Relaxed structures from a DFT study of the aqueous oxidation of the Ge-Ge bond of GeF3-GeH3 (a cluster model of germanium) by peracetic acid; 3 further explicit waters, multistep oxidation

They can include metastable forms and fragments. Learned potentials proposed many of the starting structures.

The reactants' complex (2 C, 3 F, 2 Ge, 13 H and 6 O atoms, singlet), relaxed in B3LYP-D4 in a continuum of water:
26
pbc="F F F"
F 1.25 0.499 -4.352
Ge 0.868 0.604 -2.608
F 0.013 2.151 -2.677
F -0.478 -0.566 -2.632
Ge 2.864 0.186 -1.235
O -0.316 0.661 -0.232
O 0.138 1.341 0.933
C 0.625 0.489 1.868
C 1.202 1.252 3.018
O 0.607 -0.717 1.744
O -2.871 0.662 0.029
O -0.482 -2.358 -0.316
O -3.162 -2.022 0.192
H 4.021 0.369 -2.218
H 2.671 -1.253 -0.759
H 2.814 1.231 -0.123
H -1.337 0.699 -0.144
H 0.824 2.282 3.059
H 2.296 1.278 2.883
H 0.98 0.717 3.951
H -3.323 0.976 -0.77
H -3.079 -0.31 0.091
H -0.45 -1.88 -1.163
H -0.103 -1.719 0.325
H -2.204 -2.235 0.053
H -3.368 -2.338 1.085

The products' complex (2 C, 3 F, 2 Ge, 13 H and 6 O atoms, singlet), relaxed in B3LYP-D4 in a continuum of water:
26
pbc="F F F"
F -2.188 -1.473 -1.149
Ge -1.668 -0.182 0.007
F -3.061 0.888 -0.411
F -2.565 -0.943 1.371
Ge 0.018 -3.118 0.252
O -0.672 0.646 -1.463
O 0.362 2.423 0.028
C -0.194 2.135 1.105
C 0.045 2.93 2.356
O -1.014 1.135 1.247
O -0.119 -1.257 0.45
O 2.161 -0.129 -0.061
O 1.215 -0.82 -2.605
H -1.289 -3.64 0.841
H 0.191 -3.38 -1.246
H 1.265 -3.434 1.08
H -0.157 1.424 -1.057
H 0.747 3.751 2.169
H 0.441 2.263 3.137
H -0.914 3.328 2.72
H -0.006 0.056 -1.929
H 0.776 -0.785 0.317
H 2.017 0.829 0.013
H 2.097 -0.31 -1.023
H 1.024 -1.772 -2.649
H 1.486 -0.564 -3.501

An intermediate (2 C, 3 F, 2 Ge, 13 H and 6 O atoms, singlet), relaxed in B3LYP-D4 in a continuum of water:
26
pbc="F F F"
F 1.075 2.907 2.12
Ge 2.649 1.948 2.565
F 1.785 0.305 2.19
F 3.286 2.039 0.798
Ge -1.721 0.988 0.155
O 2.295 -1.304 0.199
O 1.096 -2.078 0.114
C 0.421 -1.871 -1.04
C -0.766 -2.78 -1.124
O 0.764 -1.066 -1.881
O -0.273 2.356 -0.051
O -3.5 -0.546 0.291
O 1.767 1.511 -1.393
H -0.908 -0.053 0.911
H -2.651 1.899 0.945
H -1.925 0.822 -1.343
H 2.416 1.602 -0.662
H -0.513 -3.605 -1.81
H -1.607 -2.219 -1.553
H -1.034 -3.196 -0.145
H 0.495 2.033 -0.644
H 0.168 2.605 0.806
H -3.74 -0.761 1.208
H -3.267 -1.4 -0.112
H 1.608 0.549 -1.494
H 2.08 -0.683 0.95

An intermediate (2 C, 3 F, 2 Ge, 13 H and 6 O atoms, singlet), relaxed in B3LYP-D4 in a continuum of water:
26
pbc="F F F"
F 0.153 -1.745 2.522
Ge 1.814 -2.637 2.696
F 2.744 -1.026 2.424
F 1.818 -3.031 0.836
Ge -0.84 0.394 -2.808
O -0.738 -0.613 0.356
O -1.8 0.195 0.866
C -1.436 1.483 1.066
C -2.619 2.304 1.475
O -0.304 1.893 0.911
O 0.062 -1.214 -2.652
O 2.158 0.688 0.423
O 2.054 -1.319 -1.085
H -0.937 0.664 -4.316
H 0.028 1.415 -2.069
H -2.205 0.173 -2.151
H 2.076 -0.43 -0.525
H -2.317 2.979 2.288
H -2.917 2.917 0.609
H -3.466 1.679 1.783
H 0.272 -1.601 -3.517
H 1.236 -1.296 -1.72
H 1.25 1.036 0.574
H 2.382 0.187 1.24
H 1.924 -2.042 -0.407
H -0.391 -1.053 1.182

An intermediate (2 C, 3 F, 2 Ge, 13 H and 6 O atoms, singlet), relaxed in B3LYP-D4 in a continuum of water:
26
pbc="F F F"
F 0.003 -1.534 2.496
Ge 1.563 -2.555 2.885
F 2.633 -1.021 2.711
F 1.787 -3 1.067
Ge -0.213 0.554 -2.993
O -1.376 -1.111 0.379
O -2.252 -0.041 0.725
C -1.689 1.193 0.607
C -2.718 2.251 0.852
O -0.525 1.368 0.327
O 0.034 -0.964 -1.898
O 2.263 0.78 0.7
O 2.268 -1.316 -0.966
H -1.666 0.938 -2.718
H 0.054 -0.007 -4.389
H 0.826 1.567 -2.513
H 2.373 -0.485 -0.419
H -2.268 3.05 1.458
H -2.999 2.673 -0.127
H -3.615 1.85 1.34
H -0.539 -0.959 -1.083
H 1.06 -1.139 -1.519
H 1.306 0.967 0.652
H 2.374 0.222 1.5
H 2.143 -2.017 -0.283
H -0.826 -1.263 1.209

A reactant or product on its own (3 F, 2 Ge, 3 H and 1 O atoms, singlet), relaxed in B3LYP-D4 in a continuum of water:
9
pbc="F F F"
F -0.402 2.246 1.159
Ge -0.261 0.531 1.406
F -1.901 -0.025 1.566
F 0.433 0.357 2.986
O 0.68 -0.286 0.239
Ge 0.397 -0.647 -1.565
H -0.593 0.412 -2.061
H -0.159 -2.074 -1.586
H 1.806 -0.514 -2.144
